Relaxed structures from a DFT study of a vacancy of Se beside a vacancy of Se across the layer in free-standing monolayer 2H-MoSe2

They can include metastable forms and reference structures, such as a clean host or a free molecule. Learned potentials proposed many of the starting structures, and made any amorphous part.

A slab (Mo36Se70, charge -2, net moment 2 μB), relaxed in HSE06:
106
Lattice="19.6876 0 0 -9.8438 17.05 0 0 0 19" pbc="T T F"
Se 3.182 1.862 7.843
Se 16.456 1.911 7.825
Se -1.631 4.684 7.825
Se -4.909 16.095 7.843
Se -8.225 16.206 7.843
Se 6.529 1.888 7.852
Se 9.837 1.892 7.855
Se 13.139 1.898 7.852
Se 1.556 4.535 7.875
Se 4.883 4.709 7.854
Se 8.183 4.729 7.855
Se 11.478 4.736 7.854
Se 14.77 4.734 7.856
Se 0.001 7.523 7.86
Se 3.255 7.516 7.859
Se -3.278 7.564 7.852
Se 6.546 7.57 7.854
Se 9.834 7.583 7.855
Se 13.122 7.583 7.854
Se -4.924 10.426 7.855
Se -1.632 10.402 7.853
Se 1.647 10.399 7.855
Se 4.927 10.416 7.859
Se 8.202 10.438 7.854
Se 11.48 10.44 7.854
Se -6.574 13.294 7.852
Se -3.273 13.255 7.853
Se 0.014 13.253 7.854
Se 3.303 13.266 7.855
Se 6.603 13.315 7.859
Se 9.847 13.308 7.854
Se -1.631 16.098 7.853
Se 1.66 16.104 7.853
Se 4.97 16.129 7.86
Se 8.335 16.277 7.875
Mo 13.145 0.007 9.5
Mo 16.46 0.055 9.5
Mo 0.181 0.313 9.5
Mo 1.462 2.528 9.5
Mo -1.625 2.832 9.5
Mo 4.879 2.827 9.5
Mo 8.182 2.832 9.5
Mo 11.484 2.839 9.5
Mo 14.78 2.843 9.5
Mo -0.021 5.609 9.5
Mo 3.233 5.599 9.5
Mo -3.275 5.67 9.5
Mo 6.537 5.67 9.5
Mo 9.83 5.682 9.5
Mo 13.12 5.686 9.5
Mo -4.92 8.526 9.5
Mo -1.637 8.504 9.5
Mo 1.634 8.495 9.5
Mo 4.903 8.503 9.5
Mo 8.191 8.532 9.5
Mo 11.478 8.537 9.5
Mo -6.564 11.39 9.5
Mo -3.273 11.36 9.5
Mo 0.008 11.355 9.5
Mo 3.286 11.364 9.5
Mo 6.572 11.394 9.5
Mo 9.842 11.396 9.5
Mo -4.913 14.212 9.5
Mo -1.629 14.201 9.5
Mo 1.655 14.207 9.5
Mo 4.945 14.229 9.5
Mo -8.212 14.253 9.5
Mo 8.251 14.292 9.5
Mo -6.541 17.038 9.5
Mo -3.28 17.041 9.5
Mo 0.01 17.046 9.5
Se 6.529 1.888 11.148
Se 9.837 1.892 11.145
Se 13.139 1.898 11.148
Se 1.556 4.535 11.125
Se 4.883 4.709 11.146
Se 8.183 4.729 11.146
Se 11.478 4.736 11.146
Se 14.77 4.734 11.144
Se 0.001 7.523 11.14
Se 3.255 7.516 11.141
Se -3.278 7.564 11.148
Se 6.546 7.57 11.146
Se 9.834 7.583 11.145
Se 13.122 7.583 11.146
Se -4.924 10.426 11.145
Se -1.632 10.402 11.146
Se 1.647 10.398 11.145
Se 4.927 10.416 11.141
Se 8.202 10.438 11.146
Se 11.48 10.44 11.145
Se -6.574 13.294 11.147
Se -3.273 13.255 11.147
Se 0.014 13.253 11.146
Se 3.302 13.265 11.145
Se 6.603 13.315 11.141
Se 9.847 13.308 11.146
Se -1.631 16.098 11.147
Se 1.66 16.104 11.147
Se 4.97 16.129 11.14
Se 8.335 16.277 11.125
Se 3.182 1.862 11.157
Se 16.456 1.911 11.175
Se -1.631 4.684 11.175
Se -4.909 16.095 11.156
Se -8.225 16.206 11.157

A slab (Mo36Se70), relaxed in HSE06:
106
Lattice="19.6876 0 0 -9.8438 17.05 0 0 0 19" pbc="T T F"
Se 4.902 4.724 7.844
Se 8.198 4.733 7.85
Se 6.558 7.575 7.85
Se 3.13 1.912 7.857
Se 6.519 1.902 7.851
Se 9.847 1.9 7.856
Se 13.173 1.903 7.859
Se 16.558 1.913 7.864
Se -1.581 4.596 7.861
Se 1.581 4.596 7.856
Se 11.494 4.733 7.854
Se 14.788 4.723 7.853
Se -3.266 7.534 7.855
Se 0 7.534 7.853
Se 3.267 7.536 7.851
Se 9.845 7.578 7.853
Se 13.132 7.572 7.854
Se -4.926 10.417 7.856
Se -1.642 10.405 7.854
Se 1.644 10.406 7.854
Se 4.928 10.419 7.856
Se 8.205 10.429 7.854
Se 11.484 10.428 7.854
Se -6.593 13.296 7.856
Se -3.295 13.268 7.854
Se 0.002 13.263 7.854
Se 3.298 13.27 7.858
Se 6.594 13.298 7.859
Se 9.844 13.287 7.853
Se -4.96 16.125 7.853
Se -1.65 16.112 7.854
Se 1.657 16.113 7.858
Se 4.963 16.127 7.861
Se -8.294 16.223 7.861
Se 8.295 16.225 7.865
Mo 3.222 0.036 9.499
Mo 6.536 0.01 9.497
Mo 9.845 0.005 9.501
Mo 13.155 0.011 9.505
Mo 16.469 0.036 9.507
Mo 0.002 0.279 9.504
Mo -1.398 2.704 9.503
Mo 1.401 2.703 9.498
Mo 4.858 2.847 9.496
Mo 8.184 2.841 9.498
Mo 11.506 2.841 9.503
Mo 14.832 2.847 9.505
Mo 0.002 5.614 9.498
Mo 3.254 5.625 9.495
Mo 16.436 5.626 9.502
Mo 6.55 5.676 9.497
Mo 9.845 5.681 9.5
Mo 13.14 5.676 9.503
Mo -4.91 8.509 9.501
Mo -1.635 8.496 9.498
Mo 1.636 8.497 9.497
Mo 4.912 8.508 9.498
Mo 8.201 8.527 9.5
Mo 11.488 8.527 9.502
Mo -6.571 11.385 9.501
Mo -3.284 11.365 9.499
Mo 0.001 11.359 9.498
Mo 3.286 11.365 9.5
Mo 6.573 11.385 9.503
Mo 9.845 11.383 9.504
Mo -4.944 14.228 9.499
Mo -1.647 14.213 9.499
Mo 1.649 14.213 9.502
Mo 4.946 14.228 9.506
Mo 8.241 14.263 9.506
Mo 11.449 14.262 9.503
Se 3.132 1.914 11.138
Se 6.517 1.903 11.142
Se 9.843 1.9 11.144
Se 16.56 1.915 11.146
Se -1.579 4.599 11.142
Se 1.583 4.597 11.138
Se 4.901 4.724 11.147
Se 8.195 4.733 11.146
Se -3.264 7.536 11.146
Se 0.002 7.534 11.143
Se 3.266 7.534 11.142
Se 6.556 7.572 11.146
Se 9.844 7.578 11.149
Se -4.924 10.418 11.145
Se -1.641 10.405 11.143
Se 1.643 10.404 11.143
Se 4.926 10.416 11.144
Se -6.59 13.296 11.147
Se -3.294 13.268 11.143
Se 0 13.261 11.145
Se 3.295 13.267 11.147
Se -4.959 16.126 11.143
Se -1.653 16.112 11.143
Se 1.653 16.112 11.147
Se -8.291 16.225 11.143
Se 8.298 16.226 11.147
Se 13.17 1.904 11.151
Se 11.492 4.734 11.15
Se 14.789 4.725 11.155
Se 13.133 7.574 11.15
Se 8.205 10.427 11.151
Se 11.485 10.428 11.151
Se 6.593 13.296 11.151
Se 9.846 13.286 11.156
Se 4.962 16.126 11.151

A slab (Mo36Se70, charge -1, net moment 1 μB), relaxed in HSE06:
106
Lattice="19.6876 0 0 -9.8438 17.05 0 0 0 19" pbc="T T F"
Se 3.161 1.884 7.845
Se 14.778 4.729 7.849
Se -4.932 16.109 7.849
Se -8.254 16.213 7.844
Se 6.525 1.894 7.855
Se 9.845 1.896 7.855
Se 13.162 1.901 7.854
Se 16.524 1.916 7.859
Se -1.6 4.621 7.86
Se 1.571 4.567 7.875
Se 4.894 4.714 7.851
Se 8.192 4.73 7.853
Se 11.487 4.734 7.853
Se -3.269 7.542 7.854
Se 0.002 7.532 7.854
Se 3.262 7.524 7.857
Se 6.552 7.57 7.854
Se 9.84 7.58 7.853
Se 13.129 7.577 7.853
Se -4.922 10.418 7.855
Se -1.636 10.401 7.855
Se 1.647 10.401 7.855
Se 4.929 10.416 7.857
Se 8.205 10.433 7.853
Se 11.484 10.433 7.853
Se -6.581 13.294 7.854
Se -3.282 13.26 7.854
Se 0.009 13.256 7.854
Se 3.3 13.265 7.855
Se 6.6 13.306 7.857
Se 9.849 13.297 7.851
Se -1.64 16.104 7.854
Se 1.659 16.108 7.855
Se 4.962 16.124 7.854
Se 8.315 16.249 7.874
Mo 3.264 0.011 9.5
Mo 6.551 -0.001 9.5
Mo 9.851 0 9.5
Mo 13.153 0.007 9.5
Mo 16.454 0.037 9.5
Mo 0.105 0.295 9.5
Mo 1.44 2.605 9.5
Mo -1.456 2.731 9.5
Mo 4.867 2.833 9.5
Mo 8.186 2.835 9.5
Mo 11.499 2.839 9.5
Mo 14.811 2.852 9.5
Mo -0.008 5.624 9.5
Mo 3.249 5.611 9.5
Mo 16.421 5.638 9.5
Mo 6.545 5.67 9.5
Mo 9.839 5.681 9.5
Mo 13.131 5.68 9.5
Mo -4.912 8.513 9.5
Mo -1.632 8.497 9.5
Mo 1.634 8.495 9.5
Mo 4.908 8.505 9.5
Mo 8.198 8.528 9.5
Mo 11.484 8.531 9.5
Mo -6.566 11.385 9.5
Mo -3.277 11.36 9.5
Mo 0.006 11.356 9.5
Mo 3.288 11.363 9.5
Mo 6.573 11.389 9.5
Mo 9.846 11.389 9.5
Mo -4.926 14.219 9.5
Mo -1.636 14.206 9.5
Mo 1.653 14.209 9.5
Mo 4.945 14.229 9.5
Mo -8.224 14.261 9.5
Mo 8.25 14.274 9.5
Se 6.525 1.894 11.145
Se 9.845 1.896 11.144
Se 13.162 1.901 11.145
Se 16.524 1.916 11.141
Se -1.601 4.621 11.14
Se 1.571 4.567 11.125
Se 4.895 4.714 11.149
Se 8.192 4.73 11.147
Se 11.487 4.734 11.147
Se -3.269 7.542 11.145
Se 0.002 7.532 11.146
Se 3.262 7.524 11.143
Se 6.552 7.57 11.146
Se 9.84 7.58 11.146
Se 13.128 7.577 11.147
Se -4.922 10.418 11.144
Se -1.636 10.401 11.145
Se 1.647 10.401 11.145
Se 4.929 10.416 11.142
Se 8.205 10.433 11.146
Se 11.484 10.433 11.147
Se -6.581 13.294 11.145
Se -3.282 13.26 11.145
Se 0.009 13.256 11.146
Se 3.3 13.265 11.145
Se 6.6 13.306 11.143
Se 9.849 13.297 11.149
Se -1.64 16.104 11.145
Se 1.659 16.108 11.145
Se 4.962 16.124 11.146
Se 8.315 16.249 11.125
Se 3.161 1.884 11.156
Se 14.778 4.729 11.151
Se -4.932 16.109 11.151
Se -8.254 16.213 11.155

A slab (Mo36Se70, charge -1, net moment 1 μB), relaxed in HSE06:
106
Lattice="19.6876 0 0 -9.8438 17.05 0 0 0 19" pbc="T T F"
Se 3.186 1.898 7.843
Se 16.501 1.898 7.844
Se 4.907 4.723 7.85
Se 6.534 1.898 7.853
Se 9.843 1.895 7.855
Se 13.153 1.898 7.853
Se -1.591 4.583 7.874
Se 1.59 4.583 7.875
Se 8.198 4.734 7.852
Se 11.488 4.734 7.852
Se 14.779 4.723 7.85
Se -3.267 7.531 7.856
Se -0.001 7.524 7.854
Se 3.265 7.53 7.856
Se 6.557 7.577 7.854
Se 9.843 7.585 7.853
Se 13.13 7.577 7.854
Se -4.927 10.419 7.857
Se -1.642 10.398 7.856
Se 1.641 10.397 7.856
Se 4.926 10.419 7.857
Se 8.204 10.439 7.854
Se 11.482 10.439 7.854
Se -6.593 13.307 7.857
Se -3.291 13.261 7.855
Se 0 13.253 7.854
Se 3.29 13.261 7.855
Se 6.592 13.307 7.857
Se 9.843 13.307 7.851
Se -4.943 16.116 7.851
Se -1.648 16.104 7.854
Se 1.647 16.104 7.854
Se 4.942 16.116 7.851
Se -8.286 16.249 7.861
Se 8.285 16.249 7.862
Mo 3.257 0.028 9.5
Mo 6.547 0.003 9.5
Mo 9.843 -0.001 9.5
Mo 13.14 0.003 9.5
Mo 16.429 0.028 9.5
Mo 0 0.331 9.5
Mo -1.488 2.64 9.5
Mo 1.487 2.639 9.5
Mo 4.883 2.841 9.5
Mo 8.191 2.839 9.5
Mo 11.496 2.839 9.5
Mo 14.803 2.841 9.5
Mo -0.001 5.616 9.5
Mo 3.262 5.621 9.5
Mo 16.424 5.622 9.5
Mo 6.554 5.678 9.5
Mo 9.843 5.685 9.5
Mo 13.133 5.678 9.5
Mo -4.912 8.511 9.5
Mo -1.633 8.492 9.5
Mo 1.632 8.492 9.5
Mo 4.911 8.51 9.5
Mo 8.201 8.535 9.5
Mo 11.486 8.535 9.5
Mo -6.571 11.392 9.5
Mo -3.283 11.361 9.5
Mo -0.001 11.353 9.5
Mo 3.282 11.361 9.5
Mo 6.57 11.392 9.5
Mo 9.843 11.397 9.5
Mo -4.934 14.225 9.5
Mo -1.644 14.205 9.5
Mo 1.643 14.205 9.5
Mo 4.933 14.225 9.5
Mo -8.24 14.279 9.5
Mo 8.239 14.279 9.5
Se 6.534 1.898 11.147
Se 9.843 1.895 11.145
Se 13.153 1.898 11.147
Se -1.591 4.583 11.126
Se 1.59 4.583 11.125
Se 8.198 4.734 11.148
Se 11.488 4.734 11.148
Se -3.267 7.531 11.144
Se -0.001 7.524 11.146
Se 3.265 7.53 11.144
Se 6.557 7.577 11.147
Se 9.843 7.585 11.147
Se 13.13 7.577 11.147
Se -4.927 10.419 11.143
Se -1.642 10.398 11.145
Se 1.641 10.398 11.145
Se 4.926 10.419 11.143
Se 8.204 10.439 11.147
Se 11.482 10.439 11.147
Se -6.593 13.307 11.143
Se -3.291 13.261 11.145
Se -0.001 13.253 11.146
Se 3.29 13.261 11.145
Se 6.592 13.307 11.143
Se 9.843 13.307 11.149
Se -4.943 16.116 11.149
Se -1.648 16.104 11.146
Se 1.647 16.104 11.146
Se 4.942 16.116 11.149
Se -8.286 16.249 11.139
Se 8.285 16.249 11.139
Se 3.186 1.898 11.157
Se 16.501 1.898 11.156
Se 4.907 4.723 11.15
Se 14.779 4.723 11.15

A slab (Mo36Se70, charge -2), relaxed in HSE06:
106
Lattice="19.6876 0 0 -9.8438 17.05 0 0 0 19" pbc="T T F"
Se 3.193 1.849 7.824
Se 14.753 4.745 7.847
Se -0.011 7.539 7.848
Se -4.902 16.092 7.843
Se -8.205 16.189 7.823
Se 6.53 1.887 7.855
Se 9.843 1.897 7.856
Se 13.155 1.91 7.854
Se 16.516 1.947 7.871
Se 1.525 4.524 7.896
Se -1.634 4.648 7.857
Se 4.867 4.703 7.855
Se 8.173 4.731 7.854
Se 11.469 4.741 7.853
Se 3.242 7.511 7.86
Se -3.281 7.555 7.854
Se 6.534 7.57 7.856
Se 9.824 7.587 7.855
Se 13.113 7.589 7.853
Se -4.924 10.422 7.855
Se -1.635 10.405 7.854
Se 1.645 10.402 7.856
Se 4.921 10.418 7.858
Se 8.195 10.442 7.856
Se 11.475 10.443 7.854
Se -6.57 13.289 7.854
Se -3.269 13.255 7.853
Se 0.017 13.256 7.853
Se 3.304 13.272 7.856
Se 6.601 13.323 7.859
Se 9.847 13.314 7.854
Se -1.626 16.1 7.853
Se 1.664 16.111 7.854
Se 4.966 16.14 7.852
Se 8.337 16.291 7.892
Mo 9.857 0.001 9.5
Mo 13.153 0.013 9.5
Mo 16.438 0.074 9.5
Mo 0.228 0.297 9.5
Mo 1.473 2.482 9.5
Mo -1.456 2.781 9.5
Mo 4.871 2.817 9.5
Mo 8.184 2.834 9.5
Mo 11.491 2.846 9.5
Mo 14.795 2.872 9.5
Mo -0.065 5.645 9.5
Mo 3.217 5.595 9.5
Mo 6.524 5.668 9.5
Mo 9.821 5.686 9.5
Mo 13.11 5.693 9.5
Mo 16.393 5.654 9.5
Mo -1.637 8.506 9.5
Mo 1.621 8.495 9.5
Mo 4.891 8.505 9.5
Mo 8.182 8.534 9.5
Mo 11.47 8.54 9.5
Mo 14.764 8.522 9.5
Mo -6.566 11.386 9.5
Mo -3.274 11.36 9.5
Mo 0.006 11.359 9.5
Mo 3.285 11.368 9.5
Mo 6.564 11.399 9.5
Mo 9.838 11.4 9.5
Mo -4.908 14.209 9.5
Mo -1.625 14.203 9.5
Mo 1.657 14.213 9.5
Mo 4.945 14.244 9.5
Mo -8.206 14.255 9.5
Mo 8.25 14.297 9.5
Mo -6.536 17.03 9.5
Mo -3.274 17.039 9.5
Se 6.53 1.888 11.145
Se 9.843 1.898 11.144
Se 13.155 1.91 11.146
Se 16.516 1.947 11.129
Se 1.525 4.524 11.104
Se -1.634 4.648 11.143
Se 4.867 4.703 11.145
Se 8.173 4.731 11.145
Se 11.469 4.741 11.146
Se 3.242 7.511 11.14
Se -3.281 7.555 11.145
Se 6.534 7.57 11.144
Se 9.824 7.587 11.145
Se 13.113 7.589 11.146
Se -4.924 10.422 11.145
Se -1.635 10.405 11.146
Se 1.645 10.402 11.143
Se 4.921 10.418 11.141
Se 8.195 10.442 11.144
Se 11.475 10.443 11.145
Se -6.57 13.289 11.146
Se -3.269 13.255 11.147
Se 0.017 13.256 11.147
Se 3.305 13.272 11.144
Se 6.601 13.323 11.141
Se 9.847 13.314 11.145
Se -1.626 16.1 11.147
Se 1.664 16.112 11.145
Se 4.966 16.14 11.148
Se 8.337 16.291 11.108
Se 3.193 1.849 11.176
Se 14.753 4.745 11.153
Se -0.011 7.539 11.152
Se -4.902 16.092 11.157
Se -8.205 16.189 11.177

A slab (Mo36Se70), relaxed in rev-vdW-DF2:
106
Lattice="19.8217 0 0 -9.9108 17.1661 0 0 0 19" pbc="T T F"
Se 3.153 1.925 7.837
Se 6.563 1.914 7.83
Se 9.911 1.911 7.834
Se 13.259 1.914 7.832
Se 16.667 1.925 7.839
Se -1.594 4.628 7.838
Se 1.592 4.627 7.837
Se 4.933 4.755 7.826
Se 8.251 4.764 7.829
Se 11.57 4.764 7.83
Se 14.887 4.754 7.828
Se -3.289 7.586 7.831
Se -0.001 7.582 7.832
Se 3.288 7.586 7.83
Se 6.6 7.624 7.829
Se 9.91 7.629 7.829
Se 13.221 7.623 7.83
Se -4.961 10.487 7.834
Se -1.654 10.474 7.833
Se 1.653 10.474 7.833
Se 4.959 10.487 7.834
Se 8.259 10.499 7.83
Se 11.561 10.498 7.83
Se -6.637 13.385 7.831
Se -3.319 13.357 7.833
Se 0 13.351 7.832
Se 3.318 13.357 7.834
Se 6.636 13.386 7.832
Se 9.91 13.376 7.828
Se -4.996 16.234 7.832
Se -1.665 16.221 7.833
Se 1.665 16.221 7.834
Se 4.995 16.235 7.835
Se -8.351 16.332 7.838
Se 8.35 16.332 7.839
Mo 3.242 0.034 9.5
Mo 6.579 0.01 9.499
Mo 9.91 0.003 9.5
Mo 13.242 0.01 9.502
Mo 16.579 0.035 9.502
Mo -0.001 0.28 9.501
Mo -1.41 2.72 9.501
Mo 1.408 2.72 9.5
Mo 4.891 2.861 9.499
Mo 8.238 2.858 9.5
Mo 11.582 2.858 9.501
Mo 14.93 2.861 9.502
Mo 0 5.65 9.5
Mo 3.272 5.665 9.499
Mo 6.593 5.713 9.499
Mo 9.91 5.718 9.5
Mo 13.228 5.713 9.501
Mo 16.548 5.666 9.501
Mo -4.944 8.566 9.5
Mo -1.648 8.552 9.5
Mo 1.647 8.553 9.499
Mo 4.943 8.566 9.499
Mo 8.256 8.584 9.5
Mo 11.565 8.584 9.501
Mo -3.308 11.441 9.5
Mo 0 11.435 9.5
Mo 3.307 11.441 9.5
Mo -6.616 11.462 9.5
Mo 6.615 11.462 9.501
Mo 9.91 11.459 9.501
Mo -4.979 14.323 9.5
Mo -1.66 14.308 9.5
Mo 1.659 14.308 9.501
Mo 4.978 14.323 9.502
Mo 8.291 14.359 9.502
Mo 11.529 14.359 9.501
Se 3.154 1.925 11.161
Se 6.562 1.914 11.168
Se 9.91 1.911 11.167
Se 13.258 1.915 11.171
Se 16.668 1.926 11.165
Se -1.593 4.629 11.163
Se 1.593 4.628 11.162
Se 4.933 4.755 11.171
Se 8.25 4.764 11.17
Se 11.569 4.764 11.171
Se 14.888 4.755 11.174
Se -3.289 7.586 11.17
Se 0 7.582 11.166
Se 3.287 7.585 11.168
Se 6.599 7.623 11.17
Se 9.91 7.628 11.171
Se 13.221 7.624 11.171
Se -4.96 10.487 11.167
Se -1.654 10.474 11.166
Se 1.653 10.473 11.166
Se 4.959 10.486 11.167
Se 8.259 10.498 11.171
Se 11.562 10.498 11.171
Se -6.636 13.386 11.169
Se -3.319 13.357 11.167
Se -0.001 13.35 11.167
Se 3.317 13.356 11.168
Se 6.636 13.385 11.171
Se 9.911 13.376 11.174
Se -4.995 16.235 11.166
Se -1.665 16.221 11.167
Se 1.664 16.221 11.168
Se 4.995 16.235 11.169
Se -8.35 16.333 11.163
Se 8.351 16.333 11.164

A slab (Mo36Se70, charge -1, net moment 1 μB), relaxed in rev-vdW-DF2:
106
Lattice="19.8217 0 0 -9.9108 17.1661 0 0 0 19" pbc="T T F"
Se 3.146 1.901 7.835
Se 6.557 1.908 7.833
Se 9.91 1.91 7.834
Se 13.261 1.917 7.832
Se 1.566 4.613 7.844
Se -1.611 4.676 7.824
Se 4.914 4.743 7.83
Se 8.24 4.759 7.831
Se 11.565 4.764 7.831
Se 14.882 4.763 7.828
Se -3.292 7.602 7.83
Se -0.001 7.598 7.829
Se 3.277 7.579 7.833
Se 6.59 7.618 7.832
Se 9.904 7.627 7.831
Se 13.218 7.627 7.83
Se -4.956 10.49 7.833
Se -1.649 10.481 7.832
Se 1.657 10.481 7.832
Se 4.958 10.488 7.835
Se 8.257 10.498 7.832
Se 11.561 10.498 7.83
Se -6.623 13.376 7.83
Se -3.307 13.355 7.832
Se 0.009 13.354 7.832
Se 3.325 13.362 7.833
Se 6.642 13.392 7.833
Se 9.915 13.375 7.829
Se -4.975 16.222 7.828
Se -1.654 16.218 7.832
Se 1.673 16.223 7.833
Se 5.007 16.242 7.834
Se -8.309 16.298 7.82
Se 16.672 1.944 7.851
Se 8.375 16.344 7.855
Mo 3.27 0.003 9.5
Mo 6.59 0 9.5
Mo 9.917 0.002 9.5
Mo 13.248 0.011 9.5
Mo 16.583 0.043 9.5
Mo 0.111 0.254 9.5
Mo 1.375 2.663 9.5
Mo -1.409 2.814 9.5
Mo 4.881 2.848 9.5
Mo 8.234 2.852 9.5
Mo 11.581 2.858 9.5
Mo 14.925 2.873 9.5
Mo -3.284 5.688 9.5
Mo -0.02 5.679 9.5
Mo 3.255 5.656 9.5
Mo 6.579 5.706 9.5
Mo 9.902 5.716 9.5
Mo 13.222 5.718 9.5
Mo -4.946 8.573 9.5
Mo -1.647 8.565 9.5
Mo 1.642 8.563 9.5
Mo 4.935 8.564 9.5
Mo 8.248 8.581 9.5
Mo 11.561 8.584 9.5
Mo -3.302 11.443 9.5
Mo 0.005 11.441 9.5
Mo 3.309 11.446 9.5
Mo -6.61 11.458 9.5
Mo 6.614 11.465 9.5
Mo 9.911 11.458 9.5
Mo -8.274 14.343 9.5
Mo -4.964 14.316 9.5
Mo -1.649 14.308 9.5
Mo 1.666 14.312 9.5
Mo 4.982 14.33 9.5
Mo 8.302 14.36 9.5
Se 16.672 1.944 11.15
Se 8.375 16.344 11.146
Se 3.146 1.901 11.165
Se 6.557 1.908 11.167
Se 9.91 1.91 11.166
Se 13.261 1.917 11.168
Se 1.566 4.613 11.155
Se -1.61 4.676 11.176
Se 4.914 4.743 11.17
Se 8.24 4.759 11.168
Se 11.565 4.764 11.169
Se 14.882 4.763 11.172
Se -3.292 7.602 11.17
Se -0.001 7.598 11.17
Se 3.277 7.579 11.166
Se 6.59 7.618 11.168
Se 9.904 7.627 11.169
Se 13.218 7.627 11.17
Se -4.956 10.49 11.167
Se -1.649 10.481 11.168
Se 1.657 10.481 11.168
Se 4.958 10.487 11.165
Se 8.257 10.498 11.169
Se 11.561 10.498 11.17
Se -6.623 13.376 11.17
Se -3.307 13.355 11.168
Se 0.008 13.354 11.168
Se 3.325 13.362 11.167
Se 6.642 13.392 11.167
Se 9.915 13.375 11.172
Se -4.975 16.222 11.172
Se -1.654 16.218 11.168
Se 1.672 16.223 11.167
Se 5.007 16.242 11.166
Se -8.309 16.299 11.18

A slab (Mo36Se70, charge -2), relaxed in rev-vdW-DF2:
106
Lattice="19.8217 0 0 -9.9108 17.1661 0 0 0 19" pbc="T T F"
Se 3.216 1.866 7.805
Se 6.578 1.898 7.831
Se 9.913 1.907 7.833
Se 13.247 1.918 7.83
Se 16.63 1.953 7.847
Se -1.637 4.671 7.837
Se 4.905 4.734 7.834
Se 8.233 4.761 7.833
Se 11.553 4.77 7.832
Se 14.861 4.773 7.825
Se -3.297 7.603 7.831
Se -0.006 7.587 7.825
Se 3.267 7.564 7.837
Se 6.582 7.62 7.835
Se 9.896 7.636 7.834
Se 13.208 7.637 7.832
Se -4.954 10.49 7.834
Se -1.644 10.473 7.831
Se 1.658 10.471 7.833
Se 4.957 10.489 7.836
Se 8.253 10.512 7.834
Se 11.557 10.513 7.833
Se -3.291 13.344 7.83
Se 0.017 13.344 7.831
Se -6.612 13.378 7.83
Se 3.327 13.359 7.833
Se 6.646 13.411 7.835
Se 9.917 13.404 7.833
Se -4.939 16.203 7.822
Se -1.637 16.208 7.83
Se 1.675 16.218 7.831
Se 4.999 16.244 7.828
Se -8.264 16.299 7.803
Se 1.545 4.558 7.875
Se 8.394 16.398 7.872
Mo 13.243 0.009 9.499
Mo 16.545 0.069 9.499
Mo 0.22 0.304 9.5
Mo 1.478 2.512 9.5
Mo -1.465 2.784 9.5
Mo 4.909 2.832 9.5
Mo 8.242 2.85 9.5
Mo 11.574 2.86 9.5
Mo 14.898 2.884 9.5
Mo 3.241 5.638 9.5
Mo -0.057 5.682 9.5
Mo 6.573 5.705 9.5
Mo 9.893 5.721 9.5
Mo 13.206 5.727 9.5
Mo 16.514 5.69 9.5
Mo -4.95 8.576 9.5
Mo -1.644 8.561 9.5
Mo 1.635 8.554 9.5
Mo 4.925 8.563 9.5
Mo 8.241 8.591 9.5
Mo 11.554 8.596 9.5
Mo -3.294 11.436 9.5
Mo 0.008 11.434 9.5
Mo 3.307 11.444 9.5
Mo -6.606 11.463 9.5
Mo 6.609 11.477 9.5
Mo 9.908 11.477 9.5
Mo -4.941 14.305 9.5
Mo -1.636 14.298 9.5
Mo 1.668 14.307 9.5
Mo 4.977 14.336 9.5
Mo -8.256 14.352 9.5
Mo 8.303 14.392 9.5
Mo -6.584 17.149 9.5
Mo -3.296 17.154 9.5
Mo 0.014 17.164 9.5
Se 1.545 4.557 11.126
Se 8.394 16.398 11.128
Se 3.216 1.866 11.195
Se 6.578 1.898 11.169
Se 9.913 1.907 11.166
Se 13.247 1.918 11.169
Se 16.63 1.953 11.153
Se -1.637 4.67 11.163
Se 4.905 4.734 11.167
Se 8.234 4.761 11.168
Se 11.553 4.769 11.168
Se 14.861 4.772 11.175
Se -3.297 7.602 11.17
Se -0.006 7.587 11.176
Se 3.267 7.564 11.164
Se 6.582 7.62 11.166
Se 9.896 7.636 11.167
Se 13.208 7.637 11.169
Se -4.954 10.49 11.167
Se -1.644 10.473 11.169
Se 1.658 10.472 11.167
Se 4.957 10.489 11.164
Se 8.253 10.513 11.166
Se 11.557 10.513 11.168
Se -3.291 13.344 11.17
Se 0.017 13.345 11.169
Se -6.612 13.378 11.17
Se 3.327 13.359 11.167
Se 6.646 13.412 11.164
Se 9.916 13.404 11.167
Se -4.939 16.203 11.179
Se -1.637 16.208 11.17
Se 1.676 16.218 11.168
Se 4.999 16.244 11.171
Se -8.265 16.299 11.197
